Relaxed structures: P-3m1 Sb2Te(0001) on Im-3m V(111)

1 cell of Sb2Te(0001) on 1 of V(111), with [1-210] along [10-1]; the film is strained by −2.4% and −2.4% in the plane and +3.9% along its normal. The learned potential PET-MAD placed the film on the substrate, for up to three pairs of terminations. DFT then relaxed up to 6 Å on each side of the interface, with the rest of the substrate held and the rest of the film rigid, and the same atoms of each slab alone.

The interface (6 Sb, 3 Te and 14 V atoms), relaxed in r2SCAN+rVV10:
23
Lattice="4.2128 0 0 -2.1064 3.6484 0 0 0 40.96" pbc="T T F"
V 0.008 2.427 6.705
V -2.098 3.641 7.49
V 2.112 1.209 8.071
V 0.004 2.43 9.008
V -2.103 3.646 9.885
V 2.107 1.215 10.756
V 0 2.432 11.597
V -2.096 3.643 12.408
V 2.118 1.21 13.277
V 0.016 2.423 14.157
V -2.087 3.638 14.983
V 2.132 1.202 15.807
V 0.026 2.418 16.753
V -2.075 3.631 17.496
Sb 2.134 1.201 18.537
Sb -2.077 3.633 20.375
Sb 0.013 2.426 22.442
Sb 2.122 1.207 24.072
Te -2.089 3.639 26.773
Sb 0.019 2.423 28.514
Te 2.123 1.208 30.489
Sb -2.09 3.646 32.502
Te 0.016 2.425 34.227

The strained slab of P-3m1 Sb2Te(0001) alone (6 Sb and 3 Te atoms), relaxed in r2SCAN+rVV10:
9
Lattice="4.2128 0 0 -2.1064 3.6484 0 0 0 28.8" pbc="T T F"
Sb 2.113 1.219 6.544
Sb 0.007 0.003 8.103
Sb 0.014 2.428 10.514
Sb 2.12 1.212 12.071
Te -2.091 3.644 14.772
Sb 0.017 2.428 16.513
Te 2.121 1.213 18.488
Sb 0.015 0.003 20.5
Te 0.015 2.43 22.225

The interface (6 Sb, 3 Te and 14 V atoms), relaxed in r2SCAN+rVV10:
23
Lattice="4.2128 0 0 -2.1064 3.6484 0 0 0 40.96" pbc="T T F"
V 0.008 2.427 6.593
V -2.098 3.641 7.379
V 2.112 1.209 7.959
V 0.004 2.43 8.896
V -2.103 3.646 9.774
V 2.107 1.215 10.644
V 0 2.432 11.486
V -2.095 3.642 12.29
V 2.119 1.21 13.156
V 0.016 2.425 14.049
V -2.087 3.639 14.867
V 2.129 1.205 15.681
V 0.023 2.422 16.632
V -2.08 3.637 17.337
Te 2.131 1.206 18.416
Sb -2.083 3.643 20.499
Te 0.021 2.435 22.522
Sb 2.139 1.213 24.553
Te -2.075 3.645 26.295
Sb 0.03 2.43 28.992
Sb 2.136 1.219 30.555
Sb 0.029 0.002 32.929
Sb 0.029 2.433 34.491

The strained slab of P-3m1 Sb2Te(0001) alone (6 Sb and 3 Te atoms), relaxed in r2SCAN+rVV10:
9
Lattice="4.2128 0 0 -2.1064 3.6484 0 0 0 28.8" pbc="T T F"
Te 2.109 1.237 6.57
Sb 0.013 0.017 8.28
Te 0.003 2.453 10.294
Sb 2.114 1.233 12.288
Te 0.006 0.016 14.03
Sb 0.005 2.45 16.728
Sb 2.112 1.239 18.29
Sb 0.005 0.022 20.664
Sb 0.005 2.453 22.226
